Relaxed structures: P-3m1 MgBr2(0001) on R3m MoS2(0001)

3 cells of MgBr2(0001) on 4 of MoS2(0001), with [01-10] along [1-210]; the film is strained by −4.0% and −4.0% in the plane and +3.1% along its normal. The learned potential PET-MAD placed the film on the substrate, for up to three pairs of terminations. DFT then relaxed up to 6 Å on each side of the interface, with the rest of the substrate held and the rest of the film rigid, and the same atoms of each slab alone.

The interface (18 Br, 9 Mg, 16 Mo and 32 S atoms), relaxed in r2SCAN+rVV10:
75
Lattice="6.3551 0 0 -3.1776 5.5037 0 0 0 56" pbc="T T F"
S 1.587 0.926 7.529
S 4.764 0.926 7.529
S -0.002 3.678 7.529
S 3.175 3.678 7.529
Mo -0.002 0.008 9.083
Mo 3.175 0.008 9.083
Mo -1.591 2.76 9.083
Mo 1.586 2.76 9.083
S 1.587 0.927 10.637
S 4.764 0.927 10.637
S -0.002 3.679 10.637
S 3.176 3.679 10.637
S 0 0 13.672
S 3.178 0 13.672
S -1.589 2.752 13.672
S 1.589 2.752 13.672
Mo 0 1.835 15.226
Mo 3.178 1.835 15.226
Mo -1.589 4.586 15.226
Mo 1.589 4.586 15.226
S 0 0 16.782
S 3.178 0 16.782
S -1.589 2.752 16.782
S 1.589 2.752 16.782
S 0 1.835 19.875
S 3.178 1.835 19.875
S -1.589 4.586 19.875
S 1.589 4.586 19.875
Mo 1.589 0.917 21.429
Mo 4.766 0.917 21.429
Mo 0 3.669 21.429
Mo 3.178 3.669 21.429
S 0 1.835 22.984
S 3.178 1.835 22.984
S -1.589 4.586 22.984
S 1.589 4.586 22.984
S 1.595 0.906 26.012
S 4.773 0.902 26.012
S 0.005 3.654 26.012
S 3.183 3.655 26.012
Mo 1.594 2.74 27.569
Mo 4.77 2.735 27.567
Mo 0.004 5.488 27.566
Mo 3.186 5.487 27.567
S 1.597 0.911 29.124
S 4.776 0.897 29.119
S -0.001 3.655 29.125
S 3.185 3.655 29.129
Br 4.412 1.632 32.561
Br 1.242 3.456 32.55
Br -1.94 5.286 32.551
Mg 2.294 1.625 34.11
Mg -0.881 3.461 34.112
Mg 2.295 5.293 34.107
Br 0.179 1.622 35.654
Br 3.355 3.459 35.658
Br 0.18 5.293 35.655
Br 4.419 1.619 38.946
Br 1.242 3.454 38.946
Br -1.936 5.288 38.946
Mg 2.301 1.62 40.498
Mg -0.876 3.455 40.498
Mg 2.301 5.289 40.498
Br 0.183 1.619 42.049
Br 3.361 3.454 42.049
Br 0.183 5.288 42.049
Br 4.417 1.616 45.36
Br 1.24 3.45 45.36
Br -1.938 5.285 45.36
Mg 2.297 1.617 46.911
Mg -0.881 3.451 46.911
Mg 2.297 5.286 46.911
Br 0.18 1.616 48.471
Br 3.358 3.451 48.471
Br 0.18 5.285 48.471

The strained slab of P-3m1 MgBr2(0001) alone (18 Br and 9 Mg atoms), relaxed in r2SCAN+rVV10:
27
Lattice="6.3551 0 0 -3.1776 5.5037 0 0 0 30.24" pbc="T T F"
Br 4.42 1.617 7.152
Br 1.243 3.452 7.152
Br -1.935 5.287 7.152
Mg 2.301 1.62 8.71
Mg -0.876 3.454 8.71
Mg 2.301 5.289 8.71
Br 0.184 1.618 10.26
Br 3.362 3.453 10.26
Br 0.184 5.287 10.26
Br 4.419 1.619 13.563
Br 1.242 3.454 13.563
Br -1.936 5.288 13.563
Mg 2.301 1.62 15.114
Mg -0.876 3.455 15.114
Mg 2.301 5.289 15.114
Br 0.183 1.619 16.666
Br 3.361 3.454 16.666
Br 0.183 5.288 16.666
Br 4.417 1.616 19.976
Br 1.24 3.45 19.976
Br -1.938 5.285 19.976
Mg 2.297 1.617 21.528
Mg -0.881 3.451 21.528
Mg 2.297 5.286 21.528
Br 0.18 1.616 23.088
Br 3.358 3.451 23.088
Br 0.18 5.285 23.088
